Relaxed surfaces of MnCr2Te4 (C2/m)

Miller indices refer to the conventional cell with roughly a = 14.6 Å, b = 4.0 Å, c = 6.8 Å, beta = 117.3°. A slab's termination, or an adsorbate's site, needn't be the most stable one. Unless it was free, the lattice is the bulk crystal's, which may come from another functional.

A (20-1) slab (4 Cr, 2 Mn and 8 Te atoms, net moment 22 μB), relaxed in r2SCAN+rVV10:
14
Lattice="4.0329 0 0 2.0164 7.2183 0 0 0 24.0409" pbc="T T F"
Te 4.033 6.204 7.135
Te 4.033 2.539 7.697
Cr 2.016 4.36 7.71
Mn 2.016 7.201 8.892
Te 2.016 4.727 10.374
Cr 4.033 2.897 10.478
Te 2.016 0.943 10.785
Te 4.033 2.893 13.256
Cr 2.016 0.939 13.562
Te 2.016 6.328 13.667
Mn 2.016 3.853 15.149
Te 2.016 1.297 16.344
Cr 2.016 6.694 16.331
Te 4.033 4.85 16.906

A (30-1) slab (10 Cr, 5 Mn and 20 Te atoms, net moment 55 μB), relaxed in r2SCAN+rVV10 with the first 14 atoms held:
35
Lattice="4.0329 0 0 0 18.8354 0 0 0 26.7112" pbc="T T F"
Te 0 7.974 11.818
Te 0 17.466 11.876
Cr 2.016 0.586 12.181
Mn 0 5.178 12.186
Cr 2.016 9.77 12.191
Te 0 11.725 12.496
Te 0 2.382 12.554
Te 2.016 5.459 14.215
Te 2.016 14.802 14.158
Cr 0 7.415 14.521
Mn 2.016 12.007 14.525
Cr 0 16.599 14.53
Te 2.016 18.554 14.835
Te 2.016 9.211 14.893
Te 0 13.274 7.054
Mn 0 10.704 7.7
Cr 2.016 14.982 7.761
Te 0 16.896 7.777
Te 2.016 1.216 9.422
Te 2.016 10.606 9.482
Mn 2.016 17.275 9.778
Cr 0 12.739 9.901
Cr 0 2.965 9.969
Te 2.016 4.881 10.109
Te 2.016 14.463 10.43
Te 0 2.827 16.315
Te 0 12.331 16.581
Cr 2.016 14.252 16.748
Cr 2.016 4.648 16.828
Mn 0 0.013 16.93
Te 0 6.511 17.112
Te 0 16.011 17.273
Te 2.016 0.344 18.877
Cr 0 2.305 18.908
Te 2.016 3.999 19.481
